Relaxed structures: Im-3m Li(110) on I4/mcm Ta2B(211)

13 cells of Li(110) on 3 of Ta2B(211), with [3-3-1] along [01-1]; the film is strained by +0.0% and −4.0% in the plane and +1.9% along its normal. The learned potential PET-MAD placed the film on the substrate, for up to three pairs of terminations. DFT then relaxed up to 6 Å on each side of the interface, with the rest of the substrate held and the rest of the film rigid, and the same atoms of each slab alone.

The interface (B36Li65Ta72), relaxed in r2SCAN+rVV10:
173
Lattice="-1.0154 7.4747 0 -14.244 0 0 0 0 38.4" pbc="T T F"
B -13.384 3.3 7.378
B -8.636 3.3 7.378
B -3.888 3.3 7.378
Ta -10.967 7.02 7.472
Ta -6.219 7.02 7.472
Ta -1.471 7.02 7.472
Ta -11.043 3.808 7.56
Ta -6.295 3.808 7.56
Ta -1.547 3.808 7.56
Ta -12.198 1.263 7.724
Ta -7.45 1.263 7.724
Ta -2.702 1.263 7.724
B -14.441 1.941 8.042
B -9.693 1.941 8.042
B -4.945 1.941 8.042
Ta -13.367 5.661 7.978
Ta -8.618 5.661 7.978
Ta -3.87 5.661 7.978
B -12.291 7.215 9.486
B -7.543 7.215 9.486
B -2.795 7.215 9.486
Ta -13.408 3.442 9.67
Ta -8.66 3.442 9.67
Ta -3.912 3.442 9.67
Ta -13.588 0.337 9.888
Ta -8.84 0.337 9.888
Ta -4.091 0.337 9.888
Ta -10.968 5.224 9.923
Ta -6.22 5.224 9.923
Ta -1.472 5.224 9.923
Ta -11.074 2.156 10.242
Ta -6.326 2.156 10.242
Ta -1.578 2.156 10.242
B -13.28 5.833 10.388
B -8.532 5.833 10.388
B -3.784 5.833 10.388
B -14.721 3.794 11.716
B -9.973 3.794 11.716
B -5.225 3.794 11.716
Ta -12.186 7.363 11.873
Ta -7.438 7.363 11.873
Ta -2.69 7.363 11.873
Ta -13.508 1.778 12.208
Ta -8.759 1.778 12.208
Ta -4.011 1.778 12.208
Ta -12.263 4.269 12.206
Ta -7.515 4.269 12.206
Ta -2.767 4.269 12.206
Ta -14.598 6.177 12.588
Ta -9.85 6.177 12.588
Ta -5.102 6.177 12.588
B -11.133 2.149 12.777
B -6.386 2.149 12.777
B -1.637 2.149 12.777
B -12.378 0.399 13.916
B -7.63 0.399 13.916
B -2.882 0.399 13.916
Ta -14.677 3.845 14.106
Ta -9.928 3.845 14.106
Ta -5.18 3.845 14.106
Ta -10.004 0.792 14.483
Ta -5.256 0.793 14.475
Ta -0.505 0.792 14.48
Ta -12.217 5.745 14.497
Ta -7.471 5.744 14.486
Ta -2.719 5.747 14.49
Ta -12.343 2.669 14.83
Ta -7.598 2.667 14.827
Ta -2.848 2.67 14.826
B -14.539 6.226 14.993
B -9.795 6.225 14.991
B -5.039 6.232 14.98
B -11.215 4.215 16.297
B -6.47 4.212 16.282
B -1.721 4.218 16.285
Ta -7.662 0.389 16.441
Ta -2.917 0.391 16.445
Ta -12.407 0.385 16.454
Ta -9.925 2.208 16.804
Ta -5.179 2.215 16.785
Ta -0.431 2.215 16.787
Ta -13.526 4.787 16.762
Ta -8.781 4.775 16.752
Ta -4.034 4.792 16.754
Ta -6.352 6.605 17.015
Ta -11.094 6.613 17.067
Ta -1.606 6.614 17.053
B -12.236 2.79 17.218
B -7.493 2.789 17.223
B -2.746 2.797 17.206
B -4.303 0.64 18.597
B -13.787 0.651 18.615
B -9.021 0.655 18.625
Ta -11.13 4.358 18.711
Ta -6.358 4.371 18.684
Ta -1.647 4.366 18.683
Ta -11.28 1.306 19.025
Ta -6.544 1.32 19.017
Ta -1.799 1.312 19.008
Ta -8.688 6.21 19.032
Ta -13.458 6.209 19.083
Ta -3.967 6.208 19.082
Ta -13.579 3.028 19.24
Ta -4.06 3.006 19.25
Ta -8.802 3.057 19.299
B -6.333 6.737 19.297
B -11.046 6.728 19.392
B -1.587 6.757 19.376
Li -8.738 0.654 20.945
Li -4.372 0.69 20.935
Li -13.629 0.742 20.977
Li -1.199 5.473 21.271
Li -6.882 5.883 21.302
Li -11.034 2.625 21.431
Li -1.744 2.846 21.406
Li -6.671 3.004 21.37
Li -10.052 5.215 21.355
Li -12.143 7.013 21.494
Li -2.944 7.333 21.544
Li -13.011 4.359 21.631
Li -4.273 4.662 21.61
Li -6.577 0.879 23.4
Li -8.967 2.786 23.396
Li -3.563 2.171 23.567
Li -12.168 1.592 23.772
Li -14.49 3.303 23.834
Li -13.902 6.231 23.818
Li -5.048 6.701 23.839
Li -2.607 5.057 23.942
Li -8.322 5.563 23.851
Li -10.663 7.414 23.924
Li -0.993 0.532 23.998
Li -5.89 3.899 24.021
Li -11.394 4.566 24.018
Li -8.075 0.368 26.321
Li -13.632 0.943 26.321
Li -4.944 1.518 26.321
Li -10.501 2.093 26.321
Li -1.813 2.668 26.321
Li -7.37 3.243 26.321
Li -12.927 3.818 26.321
Li -4.239 4.393 26.321
Li -9.796 4.968 26.321
Li -1.108 5.543 26.321
Li -6.665 6.118 26.321
Li -12.221 6.693 26.321
Li -3.534 7.268 26.321
Li -0.947 0.359 28.77
Li -6.504 0.934 28.77
Li -12.061 1.509 28.77
Li -3.373 2.084 28.77
Li -8.93 2.659 28.77
Li -14.486 3.234 28.77
Li -5.799 3.809 28.77
Li -11.355 4.384 28.77
Li -2.668 4.959 28.77
Li -8.225 5.534 28.77
Li -13.781 6.109 28.77
Li -5.094 6.684 28.77
Li -10.65 7.259 28.77
Li -8.072 0.368 31.166
Li -13.628 0.943 31.166
Li -4.941 1.518 31.166
Li -10.497 2.092 31.166
Li -1.81 2.667 31.166
Li -7.367 3.242 31.166
Li -12.923 3.817 31.166
Li -4.236 4.392 31.166
Li -9.792 4.967 31.166
Li -1.105 5.542 31.166
Li -6.661 6.117 31.166
Li -12.218 6.692 31.166
Li -3.53 7.267 31.166

The strained slab of Im-3m Li(110) alone (Li65), relaxed in r2SCAN+rVV10:
65
Lattice="-1.0154 7.4747 0 -14.244 0 0 0 0 23.04" pbc="T T F"
Li -8.069 0.338 6.678
Li -13.625 0.913 6.678
Li -4.938 1.488 6.678
Li -10.495 2.062 6.678
Li -1.807 2.638 6.678
Li -7.364 3.212 6.678
Li -12.92 3.788 6.678
Li -4.233 4.362 6.678
Li -9.789 4.937 6.678
Li -1.102 5.512 6.678
Li -6.659 6.087 6.678
Li -12.215 6.662 6.678
Li -3.528 7.237 6.678
Li -0.946 0.333 9.073
Li -6.502 0.908 9.073
Li -12.059 1.483 9.073
Li -3.371 2.058 9.073
Li -8.928 2.633 9.073
Li -14.484 3.207 9.073
Li -5.797 3.782 9.073
Li -11.354 4.357 9.073
Li -2.666 4.933 9.073
Li -8.223 5.507 9.073
Li -13.779 6.082 9.073
Li -5.092 6.657 9.073
Li -10.649 7.232 9.073
Li -8.072 0.337 11.517
Li -13.628 0.912 11.517
Li -4.941 1.487 11.517
Li -10.497 2.062 11.517
Li -1.81 2.636 11.517
Li -7.366 3.212 11.517
Li -12.923 3.786 11.517
Li -4.236 4.361 11.517
Li -9.792 4.936 11.517
Li -1.105 5.511 11.517
Li -6.661 6.086 11.517
Li -12.218 6.661 11.517
Li -3.53 7.236 11.517
Li -0.944 0.327 13.966
Li -6.5 0.902 13.966
Li -12.057 1.477 13.966
Li -3.37 2.052 13.966
Li -8.926 2.627 13.966
Li -14.483 3.202 13.966
Li -5.795 3.777 13.966
Li -11.352 4.352 13.966
Li -2.664 4.927 13.966
Li -8.221 5.502 13.966
Li -13.778 6.077 13.966
Li -5.09 6.652 13.966
Li -10.647 7.227 13.966
Li -8.068 0.336 16.362
Li -13.625 0.911 16.362
Li -4.937 1.486 16.362
Li -10.494 2.061 16.362
Li -1.806 2.636 16.362
Li -7.363 3.211 16.362
Li -12.92 3.786 16.362
Li -4.232 4.361 16.362
Li -9.789 4.936 16.362
Li -1.101 5.511 16.362
Li -6.658 6.086 16.362
Li -12.214 6.661 16.362
Li -3.527 7.236 16.362
